Relaxed crystal structures

CsYMgTe3 (Cmcm), relaxed in r2SCAN+rVV10:
{"group": "Cmcm", "cell": {"a": 4.504, "b": 16.721, "c": 11.823}, "sites": [["Cs", "4c", 0, 0.7445, 0.25], ["Y", "4a", 0, 0, 0], ["Mg", "4c", 0, 0.4605, 0.25], ["Te", "8f", 0, 0.3766, 0.05], ["Te", "4c", 0, 0.0604, 0.25]]}

CsCaYTe3 (P21/m), relaxed in r2SCAN+rVV10:
{"group": "P2_1/m", "cell": {"a": 7.873, "b": 4.51, "c": 12.464, "beta": 90.24}, "sites": [["Cs", "2e", 0.2478, 0.25, -0.0024], ["Ca", "2e", 0.9193, 0.25, 0.349], ["Y", "2e", 0.5878, 0.25, 0.654], ["Te", "2e", 0.5768, 0.25, 0.2199], ["Te", "2e", 0.2618, 0.25, 0.499], ["Te", "2e", 0.91, 0.25, 0.7821]]}

CsCaSiTe3 (P-31m), relaxed in r2SCAN+rVV10:
{"group": "P-31m", "cell": {"a": 7.541, "c": 9.52}, "sites": [["Cs", "2d", "1/3", "2/3", 0.5], ["Ca", "2c", "1/3", "2/3", 0], ["Si", "2e", 0, 0, 0.1227], ["Te", "6k", 0.3184, 0, 0.2005]]}

CsMgSiTe3 (P-31m), relaxed in r2SCAN+rVV10:
{"group": "P-31m", "cell": {"a": 7.256, "c": 9.493}, "sites": [["Cs", "2d", "1/3", "2/3", 0.5], ["Mg", "2c", "1/3", "2/3", 0], ["Si", "2e", 0, 0, 0.1217], ["Te", "6k", 0.3346, 0, 0.1891]]}

CsMgSiTe3 (C2/m), relaxed in r2SCAN+rVV10:
{"group": "C2/m", "cell": {"a": 7.211, "b": 12.589, "c": 9.787, "beta": 104.39}, "sites": [["Cs", "4h", 0, 0.1681, 0.5], ["Mg", "4g", 0, 0.3318, 0], ["Si", "4i", 0.0395, 0, 0.1217], ["Te", "4i", 0.7257, 0, 0.1916], ["Te", "8j", 0.2337, 0.1665, 0.1894]]}

RbMgSiTe3 (C2/m), relaxed in r2SCAN+rVV10:
{"group": "C2/m", "cell": {"a": 7.212, "b": 12.57, "c": 9.382, "beta": 105.01}, "sites": [["Rb", "4h", 0, 0.1692, 0.5], ["Mg", "4g", 0, 0.3314, 0], ["Si", "4i", 0.0412, 0, 0.1272], ["Te", "4i", 0.7296, 0, 0.2014], ["Te", "8j", 0.2361, 0.1665, 0.1978]]}

CsMgSiTe3 (P21/c), relaxed in r2SCAN+rVV10:
{"group": "P2_1/c", "cell": {"a": 8.954, "b": 11.199, "c": 9.163, "beta": 104.69}, "sites": [["Cs", "4e", 0.5068, 0.7413, 0.1245], ["Mg", "4e", 0.9411, 0.2471, 0.2382], ["Si", "4e", 0.1317, 0.0244, 0.0323], ["Te", "4e", 0.1335, 0.2514, 0.036], ["Te", "4e", 0.2494, 0.9491, 0.2939], ["Te", "4e", 0.2515, 0.9531, 0.8291]]}

CsMgSiTe3 (Pbcn), relaxed in r2SCAN+rVV10:
{"group": "Pbcn", "cell": {"a": 11.2, "b": 9.162, "c": 17.324}, "sites": [["Cs", "8d", 0.7416, 0.1246, 0.5034], ["Mg", "8d", 0.2524, 0.3745, 0.2206], ["Si", "8d", 0.0244, 0.1248, 0.3158], ["Te", "8d", 0.2514, 0.1248, 0.3167], ["Te", "8d", 0.9497, 0.3576, 0.3746], ["Te", "8d", 0.9527, 0.892, 0.3757]]}

CsCaGeTe3 (P-31m), relaxed in r2SCAN+rVV10:
{"group": "P-31m", "cell": {"a": 7.595, "c": 9.595}, "sites": [["Cs", "2d", "1/3", "2/3", 0.5], ["Ca", "2c", "1/3", "2/3", 0], ["Ge", "2e", 0, 0, 0.127], ["Te", "6k", 0.3265, 0, 0.2015]]}
